Relaxed structures: P63/mmc SrAgP(10-10) on F-43m GaAs(111)A

3 cells of SrAgP(10-10) on 8 of GaAs(111)A, with [0001] along [10-1]; the film is strained by +5.0% and −3.2% in the plane and −0.5% along its normal. The learned potential PET-MAD placed the film on the substrate, for up to three pairs of terminations. DFT then relaxed up to 6 Å on each side of the interface, with the rest of the substrate held and the rest of the film rigid, and the same atoms of each slab alone.

The interface (36 Ag, 56 As, 56 Ga, 36 P and 36 Sr atoms), relaxed in r2SCAN+rVV10:
220
Lattice="7.9899 0 0 0 13.8389 0 0 0 60.48" pbc="T T F"
As 4.051 2.331 7.208
As 7.944 2.33 7.21
As 5.997 5.704 7.205
As 3.949 9.249 7.21
As 0.056 9.25 7.208
As 2.002 12.624 7.205
Ga 0.418 0.232 8.306
Ga 3.59 0.231 8.303
Ga 2.004 2.982 8.303
Ga 5.997 3.459 8.285
Ga 4.413 7.151 8.306
Ga 7.585 7.151 8.303
Ga 5.999 9.901 8.303
Ga 2.002 10.379 8.285
As 2 3.481 10.713
As 5.994 3.458 10.738
As 0.018 6.909 10.716
As 3.98 6.908 10.716
As 1.999 10.378 10.738
As 5.995 10.4 10.713
As 4.013 13.829 10.716
As 7.974 13.827 10.716
Ga 1.998 1.155 11.54
Ga 5.993 1.17 11.537
Ga 4.011 4.605 11.537
Ga 7.975 4.605 11.537
Ga 1.998 8.089 11.537
Ga 5.993 8.075 11.54
Ga 0.016 11.524 11.537
Ga 3.98 11.525 11.537
As 1.998 1.153 13.994
As 5.992 1.153 13.994
As 0 4.613 13.994
As 3.995 4.613 13.994
As 1.998 8.073 13.994
As 5.992 8.073 13.994
As 0 11.532 13.994
As 3.995 11.532 13.994
Ga 0 2.307 14.81
Ga 3.995 2.307 14.81
Ga 1.998 5.766 14.81
Ga 5.992 5.766 14.81
Ga 0 9.226 14.81
Ga 3.995 9.226 14.81
Ga 1.998 12.686 14.81
Ga 5.992 12.686 14.81
As 0 2.307 17.256
As 3.995 2.307 17.256
As 1.998 5.766 17.256
As 5.992 5.766 17.256
As 0 9.226 17.256
As 3.995 9.226 17.256
As 1.998 12.686 17.256
As 5.992 12.686 17.256
Ga 0 0 18.072
Ga 3.995 0 18.072
Ga 1.998 3.46 18.072
Ga 5.992 3.46 18.072
Ga 0 6.919 18.072
Ga 3.995 6.919 18.072
Ga 1.998 10.379 18.072
Ga 5.992 10.379 18.072
As 0 0 20.518
As 3.995 0 20.518
As 1.998 3.46 20.518
As 5.992 3.46 20.518
As 0 6.919 20.518
As 3.995 6.919 20.518
As 1.998 10.379 20.518
As 5.992 10.379 20.518
Ga 1.998 1.153 21.333
Ga 5.992 1.153 21.333
Ga 0 4.613 21.333
Ga 3.995 4.613 21.333
Ga 1.998 8.073 21.333
Ga 5.992 8.073 21.333
Ga 0 11.532 21.333
Ga 3.995 11.532 21.333
As 1.998 1.153 23.78
As 5.992 1.153 23.78
As 0 4.613 23.78
As 3.995 4.613 23.78
As 1.998 8.073 23.78
As 5.992 8.073 23.78
As 0 11.532 23.78
As 3.995 11.532 23.78
Ga 4 2.317 24.492
Ga 7.983 2.319 24.491
Ga 5.988 5.754 24.549
Ga 0.015 9.223 24.637
Ga 3.99 9.228 24.63
Ga 1.999 12.651 24.618
Ga 5.994 12.716 24.64
Ga 2.002 5.749 24.75
As 0 2.247 26.888
As 3.912 2.247 26.891
As 6.003 5.657 26.994
As 2.003 12.358 27.041
As 0.165 9.204 27.101
As 3.942 9.209 27.111
As 6.005 12.82 27.163
As 2.009 5.681 27.358
Ga 6.1 10.421 27.465
Ga 5.936 3.23 27.641
Ga 0.321 0.049 27.889
Ga 3.639 0.059 27.92
Ga 7.902 6.907 27.943
Ga 1.95 3.192 27.981
Ga 4.126 6.886 27.96
Ga 2.05 10.245 28.609
Ag 5.915 0.15 29.57
As 1.954 1.109 29.61
Ag 6.548 4.52 29.708
Ag 5.244 9.69 29.721
P 7.295 6.826 30.236
As 4.95 7.197 30.369
P 5.856 2.402 30.67
P 5.949 11.762 30.774
Sr 7.954 9.503 31.772
Sr 3.877 4.587 31.933
Sr 3.839 0.134 31.981
Sr 0.012 0.188 31.964
Sr 0.082 4.712 32.332
Sr 3.719 9.559 32.266
Ag 5.92 2.416 33.244
P 1.956 7.098 33.305
Ag 5.814 7.099 33.27
P 1.86 11.744 33.307
Ag 5.955 11.722 33.28
P 1.961 2.514 33.357
P 5.857 4.779 34.438
P 5.968 9.393 34.447
P 5.915 0.171 34.488
Ag 1.912 0.192 34.554
Ag 2.059 4.824 34.607
Ag 1.755 9.403 34.569
Sr 3.911 2.497 35.795
Sr 7.907 2.494 35.796
Sr 3.911 7.109 35.795
Sr 7.907 7.107 35.796
Sr 3.911 11.722 35.795
Sr 7.907 11.72 35.796
Ag 5.909 0.189 37.049
Ag 5.909 4.802 37.049
Ag 5.909 9.415 37.049
P 1.915 0.189 37.086
P 1.915 4.801 37.086
P 1.915 9.415 37.086
Ag 1.914 2.496 38.33
P 5.907 2.496 38.293
Ag 1.914 7.109 38.33
P 5.907 7.109 38.293
Ag 1.914 11.722 38.33
P 5.907 11.722 38.293
Sr 3.911 0.19 39.582
Sr 7.907 0.188 39.582
Sr 3.911 4.803 39.582
Sr 7.907 4.8 39.582
Sr 3.911 9.416 39.582
Sr 7.907 9.413 39.582
Ag 5.909 2.495 40.835
Ag 5.909 7.108 40.835
Ag 5.909 11.721 40.835
P 1.915 2.495 40.872
P 1.915 7.108 40.872
P 1.915 11.721 40.872
Ag 1.914 0.189 42.116
P 5.907 0.189 42.079
Ag 1.914 4.802 42.116
P 5.907 4.802 42.079
Ag 1.914 9.415 42.116
P 5.907 9.415 42.079
Sr 3.911 2.497 43.368
Sr 7.907 2.494 43.368
Sr 3.911 7.109 43.368
Sr 7.907 7.107 43.368
Sr 3.911 11.722 43.368
Sr 7.907 11.72 43.368
Ag 5.909 0.189 44.621
Ag 5.909 4.802 44.621
Ag 5.909 9.415 44.621
P 1.915 0.189 44.658
P 1.915 4.801 44.658
P 1.915 9.415 44.658
Ag 1.914 2.496 45.902
P 5.907 2.496 45.865
Ag 1.914 7.109 45.902
P 5.907 7.109 45.865
Ag 1.914 11.722 45.902
P 5.907 11.722 45.865
Sr 3.911 0.19 47.154
Sr 7.907 0.188 47.155
Sr 3.911 4.803 47.154
Sr 7.907 4.8 47.155
Sr 3.911 9.416 47.154
Sr 7.907 9.413 47.155
P 1.913 2.498 48.441
Ag 5.913 2.497 48.383
P 1.913 7.111 48.441
Ag 5.913 7.11 48.383
P 1.913 11.724 48.441
Ag 5.913 11.722 48.383
Ag 1.908 0.19 49.705
P 5.911 0.191 49.708
Ag 1.908 4.803 49.705
P 5.911 4.804 49.708
Ag 1.908 9.416 49.705
P 5.911 9.417 49.708
Sr 3.918 2.502 50.843
Sr 7.901 2.493 50.848
Sr 3.918 7.115 50.843
Sr 7.901 7.106 50.848
Sr 3.918 11.728 50.843
Sr 7.901 11.719 50.848
P 1.921 0.197 52.247
P 1.921 4.81 52.247
P 1.921 9.423 52.247
Ag 1.916 2.505 53.153
Ag 1.916 7.118 53.153
Ag 1.916 11.731 53.153

The strained slab of P63/mmc SrAgP(10-10) alone (36 Ag, 36 P and 36 Sr atoms), relaxed in r2SCAN+rVV10:
108
Lattice="7.9899 0 0 0 13.8389 0 0 0 38.4" pbc="T T F"
Ag 5.954 0.139 7.521
Ag 5.956 4.752 7.523
Ag 5.959 9.366 7.523
P 5.952 2.443 8.423
P 5.974 7.056 8.426
P 5.963 11.669 8.425
Sr 3.954 0.12 9.834
Sr 7.962 0.123 9.829
Sr 3.953 4.717 9.831
Sr 7.961 4.749 9.833
Sr 3.952 9.348 9.832
Sr 7.959 9.345 9.834
P 1.959 2.43 10.968
Ag 5.965 2.429 10.964
P 1.965 7.043 10.968
Ag 5.947 7.041 10.966
P 1.962 11.656 10.969
Ag 5.959 11.657 10.964
P 5.959 0.126 12.236
P 5.957 4.738 12.236
P 5.956 9.352 12.236
Ag 1.962 0.121 12.293
Ag 1.963 4.734 12.295
Ag 1.965 9.346 12.294
Sr 3.959 2.43 13.522
Sr 7.955 2.428 13.522
Sr 3.959 7.043 13.522
Sr 7.955 7.041 13.522
Sr 3.959 11.656 13.522
Sr 7.955 11.654 13.522
P 1.963 0.122 14.812
Ag 5.957 0.123 14.775
P 1.963 4.735 14.812
Ag 5.957 4.736 14.775
P 1.963 9.348 14.812
Ag 5.957 9.349 14.775
P 5.955 2.43 16.019
P 5.955 7.043 16.019
P 5.955 11.656 16.019
Ag 1.962 2.429 16.056
Ag 1.962 7.043 16.056
Ag 1.962 11.655 16.056
Sr 3.959 0.124 17.308
Sr 7.955 0.121 17.309
Sr 3.959 4.737 17.308
Sr 7.955 4.734 17.309
Sr 3.959 9.35 17.308
Sr 7.955 9.347 17.309
P 1.963 2.429 18.599
Ag 5.957 2.429 18.561
P 1.963 7.042 18.599
Ag 5.957 7.042 18.561
P 1.963 11.655 18.599
Ag 5.957 11.655 18.561
Ag 1.962 0.123 19.842
P 5.955 0.123 19.805
Ag 1.962 4.736 19.842
P 5.955 4.736 19.805
Ag 1.962 9.349 19.842
P 5.955 9.349 19.805
Sr 3.959 2.43 21.094
Sr 7.955 2.428 21.095
Sr 3.959 7.043 21.094
Sr 7.955 7.041 21.095
Sr 3.959 11.656 21.094
Sr 7.955 11.654 21.095
Ag 5.957 0.123 22.347
Ag 5.957 4.736 22.347
Ag 5.957 9.349 22.347
P 1.963 0.122 22.385
P 1.963 4.735 22.385
P 1.963 9.348 22.385
Ag 1.962 2.429 23.628
P 5.955 2.43 23.591
Ag 1.962 7.043 23.628
P 5.955 7.043 23.591
Ag 1.962 11.655 23.628
P 5.955 11.656 23.591
Sr 3.959 0.124 24.881
Sr 7.955 0.121 24.881
Sr 3.959 4.737 24.881
Sr 7.955 4.734 24.881
Sr 3.959 9.35 24.881
Sr 7.955 9.347 24.881
Ag 5.961 2.43 26.109
Ag 5.961 7.043 26.109
Ag 5.961 11.656 26.109
P 1.961 2.432 26.167
P 1.961 7.045 26.167
P 1.961 11.658 26.167
Ag 1.956 0.124 27.432
P 5.959 0.125 27.434
Ag 1.956 4.737 27.432
P 5.959 4.738 27.434
Ag 1.956 9.35 27.432
P 5.959 9.351 27.434
Sr 3.966 2.436 28.569
Sr 7.949 2.427 28.574
Sr 3.966 7.049 28.569
Sr 7.949 7.04 28.574
Sr 3.966 11.662 28.569
Sr 7.949 11.653 28.574
P 1.969 0.131 29.974
P 1.969 4.744 29.974
P 1.969 9.357 29.974
Ag 1.964 2.439 30.879
Ag 1.964 7.052 30.879
Ag 1.964 11.665 30.879

The interface (36 Ag, 56 As, 56 Ga, 36 P and 36 Sr atoms), relaxed in r2SCAN+rVV10:
220
Lattice="7.9899 0 0 0 13.8389 0 0 0 60.48" pbc="T T F"
Ga 7.988 0.003 7.055
Ga 3.993 6.923 7.055
As 3.997 2.301 7.92
As 0.002 9.221 7.92
As 7.989 2.205 8.345
As 2.09 5.814 8.34
As 5.909 5.815 8.334
As 3.994 9.125 8.345
As 1.914 12.734 8.334
As 6.084 12.733 8.34
Ga 3.997 0.145 9.002
Ga 2.13 3.381 8.997
Ga 5.86 3.386 9.001
Ga 0.002 7.064 9.002
Ga 1.865 10.306 9.001
Ga 6.125 10.3 8.997
Ga 0.009 -0.001 9.563
Ga 4.004 6.918 9.563
As 1.994 3.462 11.527
As 5.996 3.461 11.53
As 0.001 6.913 11.529
As 2.001 10.381 11.53
As 5.989 10.381 11.527
As 3.996 13.832 11.529
As -0.001 -0.001 11.865
As 3.994 6.918 11.865
Ga 1.998 1.153 12.418
Ga 5.992 1.153 12.418
Ga 0 4.613 12.418
Ga 3.995 4.613 12.418
Ga 1.998 8.073 12.418
Ga 5.992 8.073 12.418
Ga 0 11.532 12.418
Ga 3.995 11.532 12.418
As 1.998 1.153 14.865
As 5.992 1.153 14.865
As 0 4.613 14.865
As 3.995 4.613 14.865
As 1.998 8.073 14.865
As 5.992 8.073 14.865
As 0 11.532 14.865
As 3.995 11.532 14.865
Ga 0 2.307 15.68
Ga 3.995 2.307 15.68
Ga 1.998 5.766 15.68
Ga 5.992 5.766 15.68
Ga 0 9.226 15.68
Ga 3.995 9.226 15.68
Ga 1.998 12.686 15.68
Ga 5.992 12.686 15.68
As 0 2.307 18.127
As 3.995 2.307 18.127
As 1.998 5.766 18.127
As 5.992 5.766 18.127
As 0 9.226 18.127
As 3.995 9.226 18.127
As 1.998 12.686 18.127
As 5.992 12.686 18.127
Ga 0 0 18.942
Ga 3.995 0 18.942
Ga 1.998 3.46 18.942
Ga 5.992 3.46 18.942
Ga 0 6.919 18.942
Ga 3.995 6.919 18.942
Ga 1.998 10.379 18.942
Ga 5.992 10.379 18.942
As 0 0 21.389
As 3.995 0 21.389
As 1.998 3.46 21.389
As 5.992 3.46 21.389
As 0 6.919 21.389
As 3.995 6.919 21.389
As 1.998 10.379 21.389
As 5.992 10.379 21.389
Ga 1.998 1.153 22.204
Ga 5.992 1.153 22.204
Ga 0 4.613 22.204
Ga 3.995 4.613 22.204
Ga 1.998 8.073 22.204
Ga 5.992 8.073 22.204
Ga 0 11.532 22.204
Ga 3.995 11.532 22.204
As 1.981 1.149 24.613
As 5.928 1.157 24.627
As 3.996 11.493 24.646
As 7.984 11.558 24.616
As 0.03 4.627 24.689
As 4.005 4.65 24.708
As 2.023 7.995 24.672
As 5.959 8.015 24.666
Ga 0.004 9.213 25.253
Ga 7.957 2.286 25.37
Ga 2.011 12.691 25.427
Ga 3.93 2.334 25.472
Ga 3.981 9.194 25.547
Ga 5.974 12.696 25.451
Ga 6.038 5.727 25.643
Ga 2.009 5.716 25.711
As 7.95 9.144 27.697
As 7.827 2.121 27.763
As 1.789 12.792 27.887
As 6.216 12.762 27.932
As 3.787 2.224 28.019
Ga 4.005 13.62 28.008
Ga 5.848 3.475 28.062
As 3.951 8.917 28.083
Ga 2.082 10.429 28.098
Ga 5.832 10.403 28.07
As 2.219 5.817 28.207
As 5.682 5.939 28.158
Ga 1.654 3.461 28.667
Ga 0.088 6.946 28.819
Ag 0.078 0.275 29.581
Ag 7.377 4.639 29.765
Ag 0.106 10.212 30.074
P 0.536 2.975 31.046
P 0.09 7.85 31.075
P 0.176 12.318 31.234
Sr 2.16 5.504 32.006
Sr 2.188 0.714 32.261
Sr 6.253 0.839 32.267
Sr 6.122 5.543 32.424
Sr 6.119 10.041 32.429
Sr 2.191 10.067 32.367
P 4.243 3.119 33.459
Ag 0.303 3.179 33.549
P 4.124 7.738 33.512
P 4.179 12.345 33.509
Ag 0.236 7.699 33.584
Ag 0.165 12.346 33.674
P 0.191 0.843 34.775
Ag 4.186 0.826 34.785
P 0.201 5.428 34.772
Ag 4.066 5.399 34.782
P 0.179 10.007 34.797
Ag 4.144 10.037 34.847
Sr 2.178 3.116 36.063
Sr 6.171 3.118 36.062
Sr 2.178 7.729 36.063
Sr 6.171 7.731 36.062
Sr 2.178 12.342 36.063
Sr 6.171 12.344 36.062
Ag 0.18 0.811 37.316
Ag 0.18 5.424 37.316
Ag 0.18 10.037 37.316
P 4.175 0.81 37.353
P 4.175 5.423 37.353
P 4.175 10.036 37.353
P 0.177 3.118 38.56
Ag 4.174 3.118 38.597
P 0.177 7.731 38.56
Ag 4.174 7.731 38.597
P 0.177 12.344 38.56
Ag 4.174 12.343 38.597
Sr 2.178 0.809 39.849
Sr 6.171 0.812 39.849
Sr 2.178 5.422 39.849
Sr 6.171 5.425 39.849
Sr 2.178 10.035 39.849
Sr 6.171 10.038 39.849
Ag 0.18 3.117 41.102
P 4.175 3.117 41.139
Ag 0.18 7.73 41.102
P 4.175 7.73 41.139
Ag 0.18 12.343 41.102
P 4.175 12.343 41.139
P 0.177 0.811 42.346
P 0.177 5.424 42.346
P 0.177 10.037 42.346
Ag 4.174 0.811 42.383
Ag 4.174 5.424 42.383
Ag 4.174 10.037 42.383
Sr 2.178 3.116 43.635
Sr 6.171 3.118 43.635
Sr 2.178 7.729 43.635
Sr 6.171 7.731 43.635
Sr 2.178 12.342 43.635
Sr 6.171 12.344 43.635
Ag 0.18 0.811 44.888
P 4.175 0.81 44.925
Ag 0.18 5.424 44.888
P 4.175 5.423 44.925
Ag 0.18 10.037 44.888
P 4.175 10.036 44.925
P 0.177 3.118 46.132
P 0.177 7.731 46.132
P 0.177 12.344 46.132
Ag 4.174 3.118 46.169
Ag 4.174 7.731 46.169
Ag 4.174 12.343 46.169
Sr 2.178 0.809 47.422
Sr 6.171 0.812 47.421
Sr 2.178 5.422 47.422
Sr 6.171 5.425 47.421
Sr 2.178 10.035 47.422
Sr 6.171 10.038 47.421
Ag 0.184 3.119 48.65
Ag 0.184 7.731 48.65
Ag 0.184 12.345 48.65
P 4.174 3.12 48.708
P 4.174 7.733 48.708
P 4.174 12.346 48.708
P 0.181 0.813 49.975
Ag 4.169 0.812 49.972
P 0.181 5.426 49.975
Ag 4.169 5.425 49.972
P 0.181 10.039 49.975
Ag 4.169 10.038 49.972
Sr 2.172 3.115 51.115
Sr 6.178 3.124 51.11
Sr 2.172 7.728 51.115
Sr 6.178 7.737 51.11
Sr 2.172 12.341 51.115
Sr 6.178 12.35 51.11
P 4.182 0.819 52.514
P 4.182 5.432 52.514
P 4.182 10.045 52.514
Ag 4.177 3.127 53.42
Ag 4.177 7.74 53.42
Ag 4.177 12.353 53.42
